Relaxed crystal structures

Na4LiIO6 (C2/m), relaxed in r2SCAN:
{"group": "C2/m", "cell": {"a": 5.747, "b": 9.651, "c": 5.657, "beta": 116.79}, "sites": [["Na", "4g", 0, 0.3237, 0], ["Na", "4h", 0, 0.1659, 0.5], ["Li", "2a", 0, 0, 0], ["I", "2d", 0, 0.5, 0.5], ["O", "4i", 0.3098, 0, 0.695], ["O", "8j", 0.2295, 0.3631, 0.7333]]}

NaClO4 (Cmcm), relaxed in r2SCAN:
{"group": "Cmcm", "cell": {"a": 7.051, "b": 6.376, "c": 7.045}, "sites": [["Na", "4c", 0, 0.6573, 0.25], ["Cl", "4c", 0, 0.1607, 0.25], ["O", "8g", 0.1664, 0.0276, 0.25], ["O", "8f", 0, 0.2944, 0.0842]]}

RbNa2B3O6 (Cc), relaxed in r2SCAN:
{"group": "Cc", "cell": {"a": 9.255, "b": 11.837, "c": 7.007, "beta": 125.06}, "sites": [["Rb", "4a", 0.337, 0.2131, 0.807], ["Na", "4a", 0.6631, 0.253, 0.7001], ["Na", "4a", -0.03, 0.5551, 0.3083], ["B", "4a", -0.0488, 0.8599, 0.2548], ["B", "4a", 0.811, 0.0469, 0.087], ["B", "4a", 0.1392, 0.0288, 0.354], ["O", "4a", -0.0583, 0.7505, 0.2774], ["O", "4a", 0.6687, 0.1094, -0.0374], ["O", "4a", 0.298, 0.0715, 0.455], ["O", "4a", -0.0163, 0.0941, 0.218], ["O", "4a", 0.1151, 0.9146, 0.3796], ["O", "4a", 0.8025, 0.9278, 0.1021]]}

KNa2B3O6 (C2), relaxed in r2SCAN:
{"group": "C2", "cell": {"a": 8.382, "b": 12.243, "c": 6.672, "beta": 122.9}, "sites": [["K", "4c", 0.3385, 0.2205, 0.5493], ["Na", "2a", 0, 0.5607, 0], ["Na", "2b", 0, 0.437, 0.5], ["Na", "4c", 0.6614, 0.7809, 0.9381], ["B", "2a", 0, 0.878, 0], ["B", "4c", 0.8232, 0.0543, 0.8936], ["B", "2b", 0, 0.1243, 0.5], ["B", "4c", 0.1779, 0.9482, 0.6281], ["O", "2a", 0, 0.7714, 0], ["O", "4c", 0.662, 0.1069, 0.7973], ["O", "2a", 0, 0.1093, 0], ["O", "4c", 0.1704, 0.939, 0.1097], ["O", "2b", 0, 0.2319, 0.5], ["O", "4c", 0.3403, 0.8953, 0.7367], ["O", "2b", 0, 0.8951, 0.5], ["O", "4c", 0.8309, 0.0631, 0.3683]]}

KNa2B3O6 (P1), relaxed in r2SCAN:
{"group": "P1", "cell": {"a": 7.375, "b": 7.45, "c": 6.684, "alpha": 108.31, "beta": 107.46, "gamma": 111.18}, "sites": [["K", "1a", 0.118, 0.559, 0.5493], ["K", "1a", 0.4407, 0.8663, 0.4407], ["Na", "1a", 0.4304, 0.5507, -0.0165], ["Na", "1a", 0.5567, 0.4141, 0.4856], ["Na", "1a", 0.8553, 0.4299, 0.9202], ["Na", "1a", 0.5702, 0.1343, 0.0632], ["B", "1a", 0.1439, 0.8967, 0.0016], ["B", "1a", 0.7663, 0.8462, 0.8675], ["B", "1a", 0.0939, 0.2218, 0.0785], ["B", "1a", 0.876, 0.1181, 0.4855], ["B", "1a", 0.2281, 0.114, 0.6142], ["B", "1a", 0.8683, 0.7621, 0.3585], ["O", "1a", 0.2747, 0.8161, 0.0051], ["O", "1a", 0.5532, 0.7133, 0.7505], ["O", "1a", 0.1772, 0.4323, 0.1537], ["O", "1a", 0.8634, 0.0766, 0.9669], ["O", "1a", 0.2272, 0.1256, 0.1061], ["O", "1a", 0.9129, 0.7641, 0.8915], ["O", "1a", 0.7703, 0.2278, 0.4927], ["O", "1a", 0.4443, 0.2194, 0.7272], ["O", "1a", 0.7545, 0.5471, 0.2542], ["O", "1a", 0.0999, 0.8836, 0.4863], ["O", "1a", 0.7656, 0.8884, 0.3501], ["O", "1a", 0.1072, 0.2235, 0.613]]}

KNa2B3O6 (Cc), no spin, relaxed in r2SCAN:
{"group": "Cc", "cell": {"a": 8.448, "b": 12.08, "c": 6.706, "beta": 122.67}, "sites": [["K", "4a", 0.337, 0.2228, 0.807], ["Na", "4a", 0.6646, 0.2242, 0.6946], ["Na", "4a", -0.0139, 0.5604, 0.2579], ["B", "4a", -0.0076, 0.8736, 0.2657], ["B", "4a", 0.8159, 0.0505, 0.1102], ["B", "4a", 0.1671, 0.0518, 0.357], ["O", "4a", -0.0059, 0.7652, 0.2777], ["O", "4a", 0.6557, 0.1043, -0.0036], ["O", "4a", 0.327, 0.1051, 0.4571], ["O", "4a", -0.0086, 0.1056, 0.2216], ["O", "4a", 0.1591, 0.9365, 0.3823], ["O", "4a", 0.8232, 0.9338, 0.1287]]}
